Relaxed structures from a DFT study of the reaction Si-O + NH3 → Si-NH2 + H-O of one molecule with one Si-O bond in borophosphosilicate glass with three B and two P to 14 Si (modelled as Si28B6P4O75)

They can include metastable forms, forms that only their symmetry keeps from distorting, and reference structures, such as a clean host or a free molecule. Many lattices were held, and may come from another functional. Learned potentials proposed many of the starting structures, and made any amorphous part.

A cell of the film with the gas or its products, at a minimum along the reaction's path (6 B, 3 H, 1 N, 75 O, 4 P and 28 Si atoms), relaxed in r2SCAN+rVV10:
117
Lattice="11.6022 -0.2262 0.2442 -0.2275 11.764 -0.137 0.246 -0.1383 11.7051" pbc="T T T"
O 0.984 9.761 -0.082
Si 5.815 8.771 0.039
B 4.671 1.311 0.218
O 4.858 10.014 0.409
O 5.251 7.377 0.636
O 7.295 9.026 0.613
O 10.019 3.509 0.694
O 8.978 10.636 0.879
Si 9.736 0.409 1.03
Si 10.201 5.086 0.998
O 2.378 3.342 1.096
O 2.348 8.018 1.219
P 1.683 9.32 1.233
O 0.075 5.615 1.338
O 4.162 5.125 1.433
B 8.069 9.806 1.429
H 0.425 0.083 1.518
O 4.617 0.711 1.455
O 2.567 10.566 1.568
Si 4.179 10.895 1.56
O 6.738 5.549 1.808
Si 5.269 6.261 1.8
H 0.092 1.616 1.965
P 2.987 4.29 2.019
O 9.117 5.61 2.058
N 11.297 0.444 2.167
B 7.878 6.088 2.343
O 0.52 9.449 2.272
B 0.865 6.028 2.366
O 8.894 1.036 2.471
O 2.046 5.376 2.653
O 7.957 9.688 2.795
O 4.85 10.5 2.964
H 11.08 0.129 3.131
O 7.752 7.134 3.206
O 3.622 3.636 3.285
O 4.934 6.857 3.255
O 0.497 6.989 3.267
Si -0.002 8.5 3.515
O 10.017 8.327 3.732
Si 8.428 8.496 3.766
P 8.861 0.857 3.992
O 7.351 0.706 4.349
O 9.746 -0.188 4.531
O 2.825 10.339 4.54
Si 4.43 10.261 4.502
O 9.214 2.286 4.601
O 5.226 2.198 4.711
Si 3.775 2.883 4.71
Si 4.911 7.212 4.824
O 2.668 1.722 4.903
O 0.556 9.122 4.876
O 4.921 8.818 5.005
O 0.102 2.042 5.058
O 7.907 8.664 5.283
Si 6.13 1.037 5.368
O 3.542 6.596 5.416
O 5.076 11.422 5.428
O 10.621 4.255 5.506
O 1.297 5.084 5.458
O 6.215 6.664 5.647
Si 1.609 10.109 5.581
Si 10.381 2.662 5.678
Si 1.372 1.4 5.824
O 3.631 4.004 5.873
B 11.584 5.134 5.888
O 0.995 11.572 5.898
Si 2.766 5.365 6.1
Si 7.433 7.521 6.325
O 11.226 6.337 6.466
O 8.725 6.534 6.676
O 6.662 1.58 6.779
O 2.197 9.382 6.886
O 1.495 2.167 7.242
O 9.942 2.4 7.199
P 10.088 6.971 7.349
O 10.26 8.403 7.522
O 2.569 5.702 7.653
O 6.932 8.161 7.708
O 4.366 8.428 8.071
Si 3.002 9.247 8.267
Si 6.819 1.322 8.362
O 3.723 1.521 8.477
Si 9.777 1.641 8.612
O 8.336 0.932 8.673
Si 2.238 2.147 8.681
O 10.16 6.124 8.681
Si 5.73 7.882 8.743
O 5.878 0.098 8.841
O 10.854 0.473 8.797
O 3.307 10.705 8.862
O 5.609 6.293 9.019
O 6.412 2.649 9.196
O 2.302 3.637 9.245
Si 2.302 5.242 9.18
Si 4.344 0.274 9.318
O 2.065 8.494 9.353
O 0.345 10.492 9.373
O 1.492 1.199 9.74
O 0.865 5.783 9.66
O 9.928 2.717 9.824
B 4.876 5.562 9.914
Si 11.775 0.037 10.052
O 3.528 5.782 10.076
Si 11.046 6.29 10.06
O 6.068 8.597 10.139
Si 0.802 9.16 10.109
O 11.238 7.843 10.437
O 5.505 4.612 10.641
Si 6.371 3.274 10.695
O 4.251 0.553 10.903
O 7.873 3.558 11.209
Si 9.245 2.706 11.31
O 10.21 5.668 11.275
O 11.14 0.195 11.5
O 8.959 1.214 11.82
O 5.678 2.275 11.76

A cell of the film after the reaction (6 B, 3 H, 1 N, 75 O, 4 P and 28 Si atoms), relaxed in r2SCAN+rVV10:
117
Lattice="11.6022 -0.2262 0.2442 -0.2275 11.764 -0.137 0.246 -0.1383 11.7051" pbc="T T T"
B 4.595 1.396 0.198
O 7.276 9.384 0.341
O 8.833 1.254 0.365
O 4.767 10.106 0.361
O 10.053 3.485 0.745
Si 9.965 0.16 0.757
O 5.39 7.537 0.753
O 2.412 3.521 0.9
Si 10.256 5.077 0.937
P 1.675 9.383 1.126
O 2.375 8.098 1.153
O 9.095 10.581 1.203
O 0.124 5.651 1.26
O 4.535 0.803 1.437
O 4.204 5.254 1.378
B 8.022 9.781 1.409
O 2.504 10.649 1.519
Si 4.114 10.983 1.53
H 0.288 0.595 1.85
O 6.792 5.573 1.779
Si 5.344 6.329 1.817
H 11.13 1.821 1.929
P 3.02 4.388 1.897
N 10.976 0.815 2.008
O 9.171 5.63 1.973
O 0.466 9.477 2.116
B 0.895 6.084 2.296
B 7.939 6.009 2.383
O 2.081 5.443 2.597
O 7.717 9.344 2.671
O 4.819 10.598 2.922
O 3.631 3.631 3.118
H 10.188 0.372 3.216
O 0.497 7.046 3.182
O 5.014 6.819 3.307
O 7.862 6.879 3.431
Si -0.022 8.559 3.399
O 9.996 8.398 3.605
Si 8.408 8.371 3.752
O 9.604 -0.121 3.944
O 2.788 10.287 4.426
Si 4.394 10.286 4.447
O 7.316 0.67 4.487
O 5.186 2.172 4.595
Si 3.756 2.899 4.557
O 2.618 1.769 4.762
O 0.506 9.181 4.779
O 9.178 2.198 4.874
Si 4.934 7.247 4.855
O 4.944 8.861 4.935
P 8.805 0.643 4.996
O 11.659 1.809 5.336
O 7.948 8.665 5.271
Si 6.012 1.049 5.398
O 10.649 4.295 5.449
O 1.322 5.127 5.422
O 3.548 6.651 5.436
O 4.93 11.448 5.443
Si 1.6 10.111 5.505
O 3.659 4.03 5.709
O 6.207 6.731 5.737
Si 1.386 1.418 5.756
Si 10.415 2.733 5.794
B 11.61 5.186 5.824
O 1.039 11.59 5.846
Si 2.802 5.365 6.054
O 8.96 0.153 6.366
O 11.246 6.402 6.366
Si 7.475 7.557 6.355
O 8.753 6.544 6.684
O 6.458 1.667 6.811
O 2.225 9.403 6.809
O 1.557 2.191 7.163
P 10.134 6.975 7.32
O 10.115 2.635 7.375
O 10.29 8.401 7.548
O 2.651 5.57 7.635
O 7.02 8.208 7.754
O 4.428 8.41 7.888
Si 3.065 9.21 8.167
O 3.698 1.4 8.406
Si 6.751 1.422 8.375
O 10.781 0.33 8.587
Si 9.813 1.621 8.598
Si 2.24 2.069 8.621
O 10.279 6.067 8.606
Si 5.739 7.89 8.68
O 8.28 1.191 8.751
O 5.922 0.13 8.899
O 5.624 6.299 8.933
O 3.403 10.61 8.884
O 0.498 10.324 9.05
O 6.255 2.732 9.199
Si 2.39 5.125 9.166
O 2.176 8.375 9.243
Si 4.366 0.23 9.315
O 2.337 3.522 9.267
O 1.404 1.09 9.593
O 0.965 5.706 9.638
Si 11.782 -0.184 9.736
B 4.995 5.558 9.895
O 10.133 2.451 9.981
Si 11.145 6.217 9.997
Si 0.911 9.075 9.968
O 3.635 5.622 10.063
O 5.903 8.604 10.105
O 11.344 7.769 10.384
Si 6.391 3.303 10.711
O 5.771 4.778 10.697
O 4.207 0.615 10.873
O 11.069 -0.318 11.163
O 7.937 3.343 11.184
O 10.269 5.583 11.18
Si 9.334 2.573 11.388
O 1.307 9.648 11.456
Si 6.018 8.767 11.694
O 5.589 2.375 11.761

A cell of the film with the gas or its products, at a minimum along the reaction's path (6 B, 3 H, 1 N, 75 O, 4 P and 28 Si atoms), relaxed in r2SCAN+rVV10:
117
Lattice="11.6022 -0.2262 0.2442 -0.2275 11.764 -0.137 0.246 -0.1383 11.7051" pbc="T T T"
Si 5.792 8.622 0.069
O 4.808 9.885 0.216
O 8.446 1.625 0.279
O 10.778 0.484 0.386
O 9.981 3.699 0.58
O 5.111 7.232 0.591
O 8.31 10.873 0.746
Si 10.229 5.259 0.944
O 7.141 8.827 0.936
H 1.947 11.512 0.858
Si 9.301 0.516 1.065
O 5.246 0.485 1.206
O 0.117 5.777 1.157
O 2.894 2.785 1.397
P 1.895 8.529 1.366
Si 4.232 10.797 1.447
O 4.221 4.918 1.543
B 7.921 9.798 1.488
O 2.126 7.044 1.552
N 2.831 0.002 1.74
H 2.93 1.048 1.691
O 6.781 5.58 1.802
Si 5.255 6.155 1.798
O 3.063 9.343 1.828
O 9.157 5.724 2.05
O 0.6 8.95 2.133
P 3.113 4.009 2.183
B 1.107 6.053 2.153
B 7.906 6.154 2.342
O 1.883 4.86 2.491
H 2.162 11.51 2.493
O 9.444 0.93 2.637
O 8.357 9.687 2.775
O 5.021 10.519 2.845
O 4.917 6.81 3.222
O 7.763 7.176 3.233
O 0.563 6.662 3.361
O 3.684 3.68 3.607
Si 0.106 8.187 3.551
Si 8.57 8.462 3.808
O 10.134 8.141 3.929
P 9.025 0.808 4.137
O 7.454 0.89 4.096
Si 4.558 10.281 4.364
O 2.953 10.525 4.384
O 9.415 2.211 4.749
O 0.832 8.991 4.733
O 9.375 11.455 4.735
Si 4.906 7.196 4.778
O 5.357 2.255 4.948
O 4.895 8.808 4.912
Si 3.887 2.9 5.012
O 0.289 1.974 5.187
Si 6.333 1.018 5.287
O 2.855 1.683 5.27
O 7.911 8.705 5.265
O 5.297 11.391 5.286
O 3.551 6.558 5.388
Si 1.798 10.057 5.428
O 1.328 4.982 5.628
O 6.216 6.681 5.609
Si 10.527 2.44 5.931
O 1.069 11.424 5.884
Si 1.475 1.263 6.016
O 10.666 4.048 6.061
B 11.616 5.014 6.11
O 3.698 4.032 6.161
Si 2.794 5.395 6.2
Si 7.425 7.547 6.287
O 11.238 6.3 6.474
O 8.738 6.585 6.628
O 2.556 9.326 6.642
O 7.081 1.364 6.663
P 10.106 7.051 7.27
O 10.326 8.487 7.307
O 10.1 1.822 7.351
O 1.401 1.823 7.528
O 2.576 5.919 7.705
O 6.895 8.147 7.677
Si 3.045 9.45 8.158
Si 6.93 1.272 8.262
O 4.461 8.745 8.386
O 5.726 0.271 8.644
O 3.103 11.013 8.569
O 10.107 6.351 8.686
Si 9.797 1.285 8.836
Si 5.772 7.904 8.801
O 8.3 0.684 8.871
O 3.612 1.855 8.89
Si 2.044 2.262 8.943
O 6.63 2.736 8.89
O 5.418 6.331 8.947
O 1.877 3.834 9.136
O 1.914 8.752 9.065
Si 2.166 5.415 9.185
Si 4.259 0.422 9.29
O 10.787 0.13 9.397
O 0.816 6.12 9.68
B 4.753 5.538 9.843
O 9.919 2.539 9.87
O 3.422 5.75 10.137
Si 10.961 6.562 10.068
O 1.307 1.499 10.17
O 6.383 8.378 10.21
Si 0.972 9.151 10.29
Si 6.421 3.282 10.413
O 5.387 4.498 10.43
O 11.186 8.128 10.433
O 0.728 10.719 10.438
Si 11.789 0.138 10.671
O 4.324 0.335 10.9
O 7.86 3.756 10.989
Si 9.177 2.868 11.282
O 10.128 5.911 11.262
O 5.87 2.102 11.351
O 1.85 8.708 11.598
B 5.249 0.961 11.736

A cell of the film with the gas or its products, at a minimum along the reaction's path (6 B, 3 H, 1 N, 75 O, 4 P and 28 Si atoms), relaxed in r2SCAN+rVV10:
117
Lattice="11.6022 -0.2262 0.2442 -0.2275 11.764 -0.137 0.246 -0.1383 11.7051" pbc="T T T"
O 1.452 9.222 0.003
O 8.277 1.548 0.196
O 10.601 0.372 0.26
Si 5.716 8.604 0.261
O 2.557 3.476 0.715
O 5.107 7.151 0.689
O 4.582 9.707 0.66
O 9.577 3.626 0.828
O 8.157 10.853 0.85
Si 9.181 0.492 1.02
O 1.197 6.96 1.039
O 5.595 0.521 1.072
Si 10.255 5.07 1.054
O 7.062 8.795 1.125
P 1.433 8.429 1.301
H 2.81 0.779 1.438
H 3.528 8.892 1.466
B 7.873 9.778 1.628
Si 4.447 11.104 1.558
N 2.869 11.652 1.695
O 4.459 4.783 1.776
O 9.253 6.113 1.79
P 3.017 4.141 1.925
O 6.919 5.633 1.855
Si 5.371 6.11 1.933
O 11.54 4.857 1.97
O 2.757 8.644 2.058
B 0.922 5.956 2.232
O 0.324 9.023 2.195
B 8.024 6.288 2.336
H 2.258 11.349 2.441
O 9.477 0.961 2.558
O 2.181 5.286 2.553
O 8.401 9.66 2.873
O 5.13 10.607 2.938
O 3.209 3.099 3.098
O 5.052 6.836 3.332
O 0.529 6.749 3.397
O 7.867 7.143 3.388
Si 0.053 8.252 3.668
O 7.522 0.958 4.011
Si 8.575 8.482 3.969
P 9.09 0.873 4.07
O 10.116 8.18 4.244
O 5.272 2.193 4.437
Si 4.644 10.382 4.458
O 3.043 10.573 4.507
Si 3.782 2.798 4.585
O 9.502 2.275 4.663
O 0.887 9.079 4.743
O 9.655 -0.235 4.828
Si 4.951 7.291 4.874
O 5.001 8.903 4.963
Si 6.324 1.17 5.103
O 2.9 1.686 5.349
O 0.339 2.04 5.28
O 5.41 11.512 5.328
O 3.798 4.166 5.435
O 7.859 8.772 5.389
O 3.541 6.751 5.45
Si 1.844 10.109 5.497
O 1.353 5.136 5.637
B 0.034 5.368 5.847
O 6.19 6.773 5.808
Si 10.568 2.573 5.875
O 10.703 4.182 5.885
Si 2.904 5.383 6.019
O 1.111 11.468 5.979
Si 1.52 1.31 6.105
O 6.955 1.811 6.441
Si 7.421 7.629 6.45
O 11.228 6.379 6.568
O 8.724 6.641 6.728
O 2.505 9.292 6.715
O 10.08 2.124 7.341
P 10.085 7.056 7.411
O 1.494 1.897 7.61
O 3.003 5.393 7.622
O 10.313 8.485 7.559
O 6.985 8.244 7.875
Si 6.809 1.583 8.03
Si 3.06 9.444 8.202
O 5.653 0.491 8.285
O 4.495 8.755 8.371
O 3.135 11.022 8.536
O 8.165 1.001 8.675
Si 9.691 1.516 8.776
O 6.448 2.987 8.756
O 10.047 6.26 8.782
Si 5.805 8.022 8.945
Si 2.027 2.24 9.105
Si 2.301 5.319 9.073
O 0.937 6.154 9.106
Si 4.344 0.404 9.211
O 3.585 1.823 9.174
O 5.565 6.442 9.177
O 2.018 8.739 9.199
O 10.608 0.281 9.261
O 1.896 3.802 9.396
O 9.829 2.651 9.942
B 4.734 5.665 9.929
Si 11.145 6.364 10.004
O 3.397 5.958 10.075
O 0.405 10.635 10.068
O 1.172 1.424 10.199
Si 6.291 3.383 10.326
Si 0.901 9.153 10.258
O 6.233 8.613 10.39
Si 11.595 0.108 10.534
O 5.211 4.539 10.502
O 11.282 7.89 10.532
O 4.785 0.039 10.726
O 7.724 3.802 10.941
O 5.81 2.123 11.186
O 10.722 5.463 11.239
Si 8.981 2.863 11.32
B 5.505 0.873 11.551

A cell of the film after the reaction (6 B, 3 H, 1 N, 75 O, 4 P and 28 Si atoms), relaxed in r2SCAN+rVV10:
117
Lattice="11.6022 -0.2262 0.2442 -0.2275 11.764 -0.137 0.246 -0.1383 11.7051" pbc="T T T"
O 1.491 9.244 0.06
O 8.258 1.56 0.216
O 10.52 0.282 0.259
Si 5.757 8.647 0.269
O 4.805 9.927 0.436
O 2.527 3.517 0.654
O 9.716 3.565 0.788
O 4.959 7.325 0.887
O 8.032 10.868 0.902
Si 9.119 0.47 1.041
Si 10.331 5.038 1.017
O 1.246 6.992 1.073
O 7.111 8.723 1.148
O 5.492 0.744 1.173
H 2.706 0.653 1.403
P 1.546 8.447 1.351
Si 4.462 11.146 1.483
H 3.655 8.073 1.608
N 2.837 11.549 1.65
O 4.47 4.792 1.676
O -0.017 5.098 1.735
O 9.265 6.06 1.69
B 7.862 9.75 1.656
O 6.913 5.717 1.753
P 3.03 4.144 1.867
Si 5.361 6.113 1.95
O 2.924 8.595 2.038
B 0.964 5.963 2.248
B 8.057 6.292 2.258
O 0.544 9.086 2.331
H 2.297 11.23 2.442
O 2.229 5.288 2.548
O 9.448 0.942 2.572
O 8.437 9.638 2.88
O 5.127 10.587 2.864
O 3.248 3.072 3.006
O 0.572 6.735 3.417
O 5.042 6.668 3.419
O 7.957 7.099 3.357
Si 0.149 8.24 3.74
O 7.503 0.939 4.045
Si 8.639 8.445 3.958
P 9.068 0.864 4.087
O 10.196 8.208 4.218
O 5.253 2.163 4.417
Si 4.651 10.34 4.384
O 3.044 10.498 4.448
Si 3.771 2.786 4.517
O 9.469 2.278 4.667
O 9.648 -0.232 4.851
Si 4.954 7.244 4.917
O 0.964 8.948 4.915
O 5.029 8.858 4.884
Si 6.286 1.145 5.116
O 0.307 2.018 5.232
O 2.865 1.702 5.297
O 3.788 4.18 5.323
O 5.382 11.47 5.295
O 7.911 8.714 5.376
Si 1.905 10.089 5.528
O 1.336 5.123 5.608
O 3.546 6.752 5.552
O 6.209 6.747 5.83
Si 10.542 2.531 5.882
B 0.022 5.336 5.864
O 1.108 11.443 5.893
Si 1.492 1.284 6.044
O 10.692 4.139 5.96
Si 2.89 5.341 6
O 6.865 1.811 6.471
Si 7.439 7.607 6.459
O 11.218 6.354 6.567
O 8.723 6.61 6.776
O 2.66 9.457 6.8
O 10.051 2.014 7.324
P 10.093 7.038 7.429
O 1.428 1.815 7.564
O 2.973 5.19 7.597
O 10.313 8.471 7.557
O 6.969 8.253 7.857
Si 6.739 1.637 8.071
Si 3.126 9.652 8.316
O 5.522 0.624 8.355
O 4.644 9.187 8.546
O 8.088 0.997 8.683
O 3.004 11.217 8.699
Si 9.644 1.421 8.762
O 6.451 3.051 8.818
O 10.085 6.257 8.806
O 5.119 6.631 8.894
Si 5.773 8.102 8.925
Si 2.222 5.206 9.021
O 1.016 6.258 9.04
Si 1.85 2.246 9.067
O 3.45 2.032 9.192
O 10.508 0.148 9.258
Si 4.228 0.624 9.308
O 1.516 3.792 9.297
O 2.134 8.801 9.262
B 4.695 5.709 9.811
O 9.87 2.546 9.923
Si 11.219 6.373 9.994
O 3.367 5.572 10.096
O 0.405 10.607 10.093
O 1.05 1.393 10.168
Si 0.969 9.153 10.302
Si 6.389 3.551 10.372
O 6.347 8.324 10.419
Si 11.513 0.037 10.53
O 5.601 4.934 10.457
O 11.356 7.883 10.557
O 4.668 0.372 10.837
O 7.872 3.835 10.932
O 10.855 5.423 11.21
O 5.761 2.422 11.325
Si 9.064 2.826 11.309
B 5.413 1.166 11.68

A cell of the film after the gas was taken out (6 B, 75 O, 4 P and 28 Si atoms), relaxed in r2SCAN+rVV10:
113
Lattice="11.6022 -0.2262 0.2442 -0.2275 11.764 -0.137 0.246 -0.1383 11.7051" pbc="T T T"
B 4.667 0.908 0.098
Si 5.892 8.446 0.147
O 10.802 0.245 0.289
O 8.524 1.526 0.264
O 4.853 9.645 0.427
O 5.274 7.024 0.633
O 9.805 3.724 0.76
O 8.294 10.793 0.772
O 2.577 3.389 0.884
Si 10.286 5.27 0.943
Si 9.369 0.402 1.04
O 7.255 8.687 0.982
O 0.217 5.727 1.098
O 1.956 7.524 1.334
P 1.601 8.985 1.302
O 4.504 0.363 1.359
B 7.943 9.729 1.543
Si 4.218 10.551 1.578
O 4.489 4.767 1.833
O 2.702 9.933 1.825
Si 5.442 6.069 1.944
P 3.029 4.176 2.02
O 6.982 5.549 1.989
O 9.34 6 2.03
B 1.116 6.267 2.064
O 0.35 9.253 2.163
O 2.176 5.381 2.484
B 8.074 6.234 2.457
O 9.533 0.823 2.615
O 8.291 9.709 2.86
O 5.055 10.334 2.931
O 0.492 6.864 3.213
O 3.186 3.316 3.333
O 5.058 6.917 3.262
O 7.873 7.188 3.406
Si 0.056 8.362 3.557
Si 8.561 8.549 3.954
P 9.075 0.823 4.115
O 7.515 1.02 4.055
O 10.125 8.307 4.141
O 5.257 2.2 4.541
Si 4.68 10.276 4.505
O 3.098 10.522 4.62
O 9.527 2.228 4.662
O 0.923 9.062 4.687
Si 3.772 2.803 4.752
Si 5.012 7.223 4.844
O 9.324 11.472 4.787
O 5.04 8.823 5.086
Si 6.316 1.159 5.171
O 0.311 1.927 5.283
O 5.476 11.446 5.272
O 2.879 1.609 5.365
O 3.631 6.62 5.407
O 7.869 8.766 5.399
O 1.423 5.068 5.474
Si 1.863 10.023 5.54
O 10.768 4.161 5.746
B 0.114 5.331 5.698
O 6.288 6.636 5.674
O 3.792 4.04 5.802
Si 10.596 2.559 5.857
O 1.131 11.373 6.045
Si 1.501 1.218 6.113
Si 2.893 5.364 6.084
O 11.351 6.352 6.425
Si 7.487 7.509 6.352
O 8.852 6.589 6.539
O 6.828 1.728 6.596
O 2.458 9.085 6.709
P 10.193 7.037 7.238
O 10.097 2.252 7.354
O 10.407 8.469 7.375
O 1.429 1.843 7.6
O 2.721 5.665 7.651
O 7.017 7.962 7.815
Si 6.825 1.384 8.182
Si 3.107 9.193 8.167
O 4.502 8.42 8.324
O 3.255 10.773 8.45
O 5.8 0.174 8.485
O 8.284 0.912 8.639
O 10.147 6.254 8.607
Si 9.712 1.633 8.79
O 3.658 1.631 8.903
Si 5.845 7.715 8.884
Si 2.132 2.154 9.023
O 6.404 2.652 9.099
Si 4.354 0.203 9.188
Si 2.268 5.306 9.161
O 5.613 6.136 9.172
O 2.051 8.581 9.221
O 10.698 0.492 9.329
O 2.114 3.719 9.295
O 0.848 5.955 9.504
O 0.432 10.653 9.726
O 9.689 2.812 9.916
B 4.75 5.451 9.991
Si 11.023 6.411 9.982
O 3.44 5.861 10.12
Si 0.876 9.187 10.122
O 1.357 1.386 10.217
O 6.367 8.347 10.269
O 11.237 7.957 10.405
Si 11.723 0.122 10.507
Si 6.176 3.111 10.646
O 5.141 4.33 10.636
O 4.431 -0.005 10.785
O 10.201 5.742 11.173
O 7.589 3.59 11.28
Si 9.038 2.889 11.411
O 5.585 1.928 11.59
O 1.533 9.37 11.615

A cell of the film with the gas or its products, at a minimum along the reaction's path (6 B, 3 H, 1 N, 75 O, 4 P and 28 Si atoms), relaxed in r2SCAN+rVV10:
117
Lattice="11.586 -0.1033 0.2494 -0.1051 11.793 0.2544 0.2481 0.2535 11.7058" pbc="T T T"
Si 7.347 2.293 0.32
O 8.434 1.083 0.362
O 0.053 9.607 0.381
Si 1.916 6.943 0.673
O 2.23 8.567 0.743
O 0.336 6.699 0.84
O 1.946 11.06 0.782
O 5.97 1.72 0.983
O 9.626 7.923 0.954
O 7.879 3.567 1.127
Si 5.481 10.249 1.135
O 7.079 10.554 1.187
B 5.971 7.597 1.286
O 0.166 0.899 1.647
O 5.232 8.717 1.573
O 9.653 5.384 1.718
Si 10.449 6.753 1.722
Si 1.54 0.089 1.852
O 2.752 6.219 1.859
O 2.683 1.159 2.176
Si 9.003 3.993 2.204
O 4.815 11.275 2.195
Si 5.6 0.916 2.34
O 10.084 2.798 2.277
O 6.157 6.699 2.289
O 9.439 0.209 2.885
Si 10.581 1.376 2.851
O 6.907 0.708 3.227
B 3.264 1.732 3.263
O 4.624 1.789 3.292
O 10.687 7.305 3.265
O 1.23 10.806 3.287
Si 2.765 6.25 3.486
O 8.257 4.207 3.606
Si 5.733 6.978 3.847
Si 8.211 0.13 3.939
O 1.44 7.157 3.887
O 4.114 6.957 4.003
O 2.616 4.83 4.198
O 2.544 2.255 4.288
O 6.233 8.422 4.335
O 11.006 1.605 4.416
O 11.331 5.139 4.428
P 11.525 6.58 4.373
B 1.628 10.526 4.552
O 6.452 5.845 4.708
O 7.873 10.406 4.701
Si 7.561 4.693 4.966
O 2.887 10.837 4.969
O 8.559 1.086 5.191
Si 2.882 3.574 5.174
Si 6.651 9.583 5.355
O 0.704 9.936 5.368
O 6.785 3.443 5.615
O 4.422 3.655 5.635
O 5.419 10.613 5.592
Si 9.976 1.697 5.686
O 11.15 7.387 5.655
B 5.575 3.033 6.047
O 8.66 5.263 5.993
Si 0.392 8.636 6.236
Si 3.926 10.64 6.205
O 9.84 3.123 6.328
O 1.92 3.519 6.476
O 10.499 0.607 6.809
O 1.728 7.965 6.798
O 7.098 8.911 6.765
O 5.555 1.982 6.913
O 3.717 9.243 6.975
Si 9.475 4.49 7.227
O 3.719 11.844 7.242
B 2.862 8.326 7.479
H 10.014 6.924 7.564
O 10.944 8.875 7.649
O 0.954 1.345 7.729
O 11.085 4.56 7.807
Si 4.476 1.252 7.855
Si 1.843 2.707 7.874
H 8.45 6.687 7.969
N 9.384 6.291 8.055
P 11.055 0.815 8.253
O 3.3 2.242 8.336
O 8.408 3.883 8.311
Si 7.288 9.254 8.328
O 8.74 9.938 8.544
O 3.173 7.693 8.63
O 5.857 4.373 8.841
O 1.121 6.035 8.819
Si 10.304 9.723 8.845
O 6.101 10.22 8.823
O 1.151 3.6 9.046
O 3.598 5.136 8.977
O 11.095 11.129 9.005
H 9.632 6.274 9.051
O 5.211 0.746 9.187
O 10.309 1.678 9.154
P 11.724 4.696 9.212
O 7.248 7.887 9.187
B 4.923 5.255 9.285
Si 2.613 6.379 9.375
Si 7.372 4.174 9.474
Si 5.946 11.31 10.014
O 5.266 6.347 10.062
O 10.517 8.865 10.201
O 10.811 4.85 10.339
O 7.718 5.574 10.268
O 2.079 10.084 10.257
Si 6.769 6.88 10.36
O 7.262 2.965 10.516
O 7.45 11.713 10.457
O 2.599 6.599 10.965
O 5.196 10.713 11.325
Si 10.43 9.378 11.732
P 1.804 10.033 11.684
O 9.607 10.745 11.734
O 6.773 7.666 11.757
Si 8.275 11.622 11.849

A cell of the film with the gas or its products, at a minimum along the reaction's path (6 B, 3 H, 1 N, 75 O, 4 P and 28 Si atoms), relaxed in r2SCAN+rVV10:
117
Lattice="11.586 -0.1033 0.2494 -0.1051 11.793 0.2544 0.2481 0.2535 11.7058" pbc="T T T"
O 8.348 1.173 0.338
Si 7.241 2.365 0.3
O -0.016 9.704 0.39
O 0.316 6.797 0.632
Si 1.915 7.034 0.7
O 9.572 7.971 0.845
O 1.89 11.131 0.844
O 2.129 8.664 0.944
O 5.874 1.796 0.983
O 7.761 3.66 1.089
Si 5.414 10.338 1.081
B 5.915 7.638 1.16
O 7.009 10.653 1.161
O 5.196 8.779 1.43
O 0.024 0.918 1.531
O 9.652 5.415 1.543
Si 10.437 6.795 1.554
Si 1.394 0.15 1.878
O 2.627 6.235 1.907
Si 8.932 4.091 2.113
O 9.957 2.854 2.216
O 6.05 6.761 2.197
O 4.735 11.334 2.17
Si 5.482 0.989 2.335
O 2.492 1.23 2.281
Si 10.465 1.424 2.739
O 9.304 0.28 2.833
O 10.66 7.323 3.099
O 6.78 0.814 3.252
B 3.128 1.817 3.319
O 4.492 1.855 3.283
O 1.001 10.885 3.325
O 8.237 4.418 3.526
Si 2.672 6.361 3.516
Si 5.629 7.065 3.75
Si 8.102 0.224 3.917
O 4.016 7.135 3.947
O 1.335 7.252 3.892
O 10.976 1.643 4.283
O 2.557 4.978 4.298
P 11.417 6.651 4.284
O 6.251 8.449 4.268
O 2.46 2.378 4.364
O 11.241 5.209 4.391
O 6.241 5.855 4.597
B 1.495 10.584 4.553
O 7.756 10.517 4.706
Si 7.367 4.734 4.834
O 2.769 10.935 4.897
O 8.537 1.185 5.15
Si 2.796 3.7 5.239
O 6.648 3.383 5.337
Si 6.577 9.61 5.328
O 0.667 9.945 5.437
O 10.936 7.497 5.495
Si 10.007 1.694 5.582
O 5.272 10.539 5.56
O 4.336 3.739 5.705
B 5.475 3.004 5.901
O 8.358 5.241 6.009
Si 3.77 10.605 6.143
Si 0.221 8.61 6.186
O 9.972 3.132 6.278
O 1.82 3.691 6.544
O 10.56 0.606 6.669
O 5.48 1.889 6.682
O 7.064 8.962 6.731
O 1.484 7.8 6.772
O 3.42 9.185 6.803
Si 9.26 4.365 7.035
O 3.63 11.767 7.241
H 11.393 5.26 7.39
B 2.632 8.251 7.384
O 0.966 1.395 7.632
O 10.78 8.814 7.613
Si 4.44 1.226 7.727
N 10.457 5.33 7.786
Si 1.826 2.763 7.882
H 10.23 6.317 7.892
P 11.086 0.81 8.132
O 3.315 2.276 8.203
O 8.289 3.809 8.205
Si 7.339 9.311 8.282
O 8.725 10.141 8.449
O 2.998 7.705 8.558
O 5.799 4.379 8.767
Si 10.26 9.781 8.772
O 6.092 10.167 8.85
O 11.177 11.123 8.849
O 5.248 0.774 9.034
O 10.274 1.632 9.014
O 3.59 5.212 9.05
O 1.107 3.505 9.098
O 7.529 7.963 9.15
B 4.939 5.352 9.166
Si 7.299 4.175 9.4
H 10.469 4.817 9.393
O 1.134 5.933 9.418
Si 2.669 6.476 9.53
O 5.376 6.534 9.721
Si 5.927 11.346 9.953
O 7.732 5.57 10.147
P 0.681 4.583 10.156
Si 6.87 6.943 10.21
O 10.47 8.991 10.159
O 10.725 4.556 10.347
O 2.104 10.059 10.365
O 7.42 11.771 10.414
O 7.176 3.004 10.482
O 2.922 6.92 11.051
O 5.133 10.858 11.28
O 1.284 4.381 11.465
O 6.739 7.651 11.651
Si 10.383 9.477 11.693
O 9.556 10.841 11.736
P 1.761 10.083 11.777
Si 8.217 11.705 11.822
